Relaxed crystal structures

Hf8Si8PS7 (P4mm), relaxed in r2SCAN:
{"group": "P4mm", "cell": {"a": 7.057, "c": 8.023}, "sites": [["Hf", "1a", 0, 0, 0.272], ["Hf", "1b", 0.5, 0.5, 0.269], ["Hf", "2c", 0.5, 0, 0.2706], ["Hf", "4d", 0.2481, 0.2481, 0.7305], ["Si", "4e", 0.25, 0, 0.001], ["Si", "4f", 0.2497, 0.5, 0.0005], ["P", "1a", 0, 0, 0.6199], ["S", "1b", 0.5, 0.5, 0.6187], ["S", "2c", 0.5, 0, 0.6217], ["S", "4d", 0.2503, 0.2503, 0.3805]]}

La3CoSi3I (R3m), relaxed in r2SCAN:
{"group": "R3m", "cell": {"a": 4.165, "c": 39.839}, "sites": [["La", "3a", 0, 0, 0], ["La", "3a", 0, 0, 0.1031], ["La", "3a", 0, 0, 0.8983], ["Si", "3a", 0, 0, 0.3856], ["Si", "3a", 0, 0, 0.7197], ["Si", "3a", 0, 0, 0.2781], ["Co", "3a", 0, 0, 0.6075], ["I", "3a", 0, 0, 0.4983]]}

Y3CoSi3I (R3m), relaxed in r2SCAN:
{"group": "R3m", "cell": {"a": 4.069, "c": 36.873}, "sites": [["Y", "3a", 0, 0, 0], ["Y", "3a", 0, 0, 0.1006], ["Y", "3a", 0, 0, 0.9012], ["Si", "3a", 0, 0, 0.3845], ["Si", "3a", 0, 0, 0.7195], ["Si", "3a", 0, 0, 0.2802], ["Co", "3a", 0, 0, 0.6098], ["I", "3a", 0, 0, 0.4972]]}

Hf8Si8PSe3S4 (P4mm), relaxed in r2SCAN:
{"group": "P4mm", "cell": {"a": 7.117, "c": 8.152}, "sites": [["Hf", "1a", 0, 0, 0.266], ["Hf", "1b", 0.5, 0.5, 0.258], ["Hf", "2c", 0.5, 0, 0.259], ["Hf", "4d", 0.2448, 0.2448, 0.7319], ["Si", "4e", 0.2494, 0, -0.0027], ["Si", "4f", 0.2496, 0.5, -0.0052], ["P", "1a", 0, 0, 0.6169], ["Se", "1b", 0.5, 0.5, 0.6115], ["Se", "2c", 0.5, 0, 0.6116], ["S", "4d", 0.2499, 0.2499, 0.37]]}

Ta8Si9As7 (P4mm), relaxed in r2SCAN:
{"group": "P4mm", "cell": {"a": 6.978, "c": 7.873}, "sites": [["Ta", "1a", 0, 0, 0.2554], ["Ta", "1b", 0.5, 0.5, 0.26], ["Ta", "2c", 0.5, 0, 0.2586], ["Ta", "4d", 0.249, 0.249, 0.7487], ["Si", "4e", 0.2501, 0, 0.002], ["Si", "4f", 0.2501, 0.5, 0.0044], ["Si", "1a", 0, 0, 0.6108], ["As", "1b", 0.5, 0.5, 0.6158], ["As", "2c", 0.5, 0, 0.6154], ["As", "4d", 0.2462, 0.2462, 0.3951]]}

Hf4Ta4Si9P3S4 (P4mm), relaxed in r2SCAN:
{"group": "P4mm", "cell": {"a": 4.9, "c": 15.88}, "sites": [["Si", "4d", 0.25, 0.25, 0], ["Hf", "1a", 0, 0, 0.1361], ["Hf", "1b", 0.5, 0.5, 0.1365], ["S", "2c", 0.5, 0, 0.1949], ["S", "1a", 0, 0, 0.3197], ["S", "1b", 0.5, 0.5, 0.3199], ["Hf", "2c", 0.5, 0, 0.3781], ["Si", "4d", 0.2506, 0.2506, 0.514], ["Ta", "1a", 0, 0, 0.6404], ["Ta", "1b", 0.5, 0.5, 0.6436], ["P", "2c", 0.5, 0, 0.7078], ["Si", "1a", 0, 0, 0.8056], ["P", "1b", 0.5, 0.5, 0.8099], ["Ta", "2c", 0.5, 0, 0.8723]]}

Hf3TiTa4Si9P3S4 (P4mm), relaxed in r2SCAN:
{"group": "P4mm", "cell": {"a": 4.884, "c": 15.793}, "sites": [["Si", "4d", 0.2487, 0.2487, 0], ["Ti", "1a", 0, 0, 0.1302], ["Hf", "1b", 0.5, 0.5, 0.1365], ["S", "2c", 0.5, 0, 0.1903], ["S", "1a", 0, 0, 0.3142], ["S", "1b", 0.5, 0.5, 0.316], ["Hf", "2c", 0.5, 0, 0.3732], ["Si", "4d", 0.2505, 0.2505, 0.5103], ["Ta", "1a", 0, 0, 0.6377], ["Ta", "1b", 0.5, 0.5, 0.6408], ["P", "2c", 0.5, 0, 0.7057], ["Si", "1a", 0, 0, 0.8039], ["P", "1b", 0.5, 0.5, 0.8081], ["Ta", "2c", 0.5, 0, 0.8713]]}

Hf4Ta4Si9As3SeS3 (P4mm), relaxed in r2SCAN:
{"group": "P4mm", "cell": {"a": 4.956, "c": 16.084}, "sites": [["Si", "4d", 0.2502, 0.2502, 0], ["Hf", "1a", 0, 0, 0.1329], ["Hf", "1b", 0.5, 0.5, 0.135], ["S", "2c", 0.5, 0, 0.1914], ["Se", "1a", 0, 0, 0.315], ["S", "1b", 0.5, 0.5, 0.321], ["Hf", "2c", 0.5, 0, 0.3797], ["Si", "4d", 0.2503, 0.2503, 0.5128], ["Ta", "1a", 0, 0, 0.637], ["Ta", "1b", 0.5, 0.5, 0.6378], ["As", "2c", 0.5, 0, 0.7061], ["Si", "1a", 0, 0, 0.808], ["As", "1b", 0.5, 0.5, 0.81], ["Ta", "2c", 0.5, 0, 0.8755]]}

Hf4Ta4GeSi8As3SeS3 (P4mm), relaxed in r2SCAN:
{"group": "P4mm", "cell": {"a": 4.967, "c": 16.082}, "sites": [["Si", "4d", 0.2501, 0.2501, 0], ["Hf", "1a", 0, 0, 0.1328], ["Hf", "1b", 0.5, 0.5, 0.1349], ["S", "2c", 0.5, 0, 0.1911], ["Se", "1a", 0, 0, 0.3142], ["S", "1b", 0.5, 0.5, 0.3199], ["Hf", "2c", 0.5, 0, 0.3784], ["Si", "4d", 0.2503, 0.2503, 0.5114], ["Ta", "1a", 0, 0, 0.6351], ["Ta", "1b", 0.5, 0.5, 0.6364], ["As", "2c", 0.5, 0, 0.7042], ["Ge", "1a", 0, 0, 0.8087], ["As", "1b", 0.5, 0.5, 0.8099], ["Ta", "2c", 0.5, 0, 0.8758]]}

Hf4Ta4GeSi8As3SeS3 (Cm), relaxed in r2SCAN:
{"group": "Cm", "cell": {"a": 7.033, "b": 7.028, "c": 16.075, "beta": 90.01}, "sites": [["Hf", "2a", 0, 0, 0], ["Hf", "2a", 0.4953, 0, 0.0022], ["Hf", "4b", 0.2478, 0.2501, 0.2457], ["Ta", "2a", 0.498, 0, 0.5037], ["Ta", "2a", 0.9976, 0, 0.5028], ["Ta", "4b", 0.2477, 0.2479, 0.7406], ["Ge", "2a", 0.7472, 0, 0.8673], ["Si", "2a", 0.2481, 0, 0.3787], ["Si", "2a", 0.248, 0, 0.8663], ["Si", "2a", 0.7475, 0, 0.3787], ["Si", "2a", 0.9971, 0, 0.6734], ["Si", "4b", 0.4978, 0.2497, 0.3786], ["Si", "4b", 0.4976, 0.25, 0.866], ["As", "2a", 0.4984, 0, 0.6756], ["As", "4b", 0.2479, 0.2497, 0.5717], ["Se", "2a", 0.9979, 0, 0.1814], ["S", "2a", 0.4976, 0, 0.187], ["S", "4b", 0.2477, 0.2507, 0.0581]]}
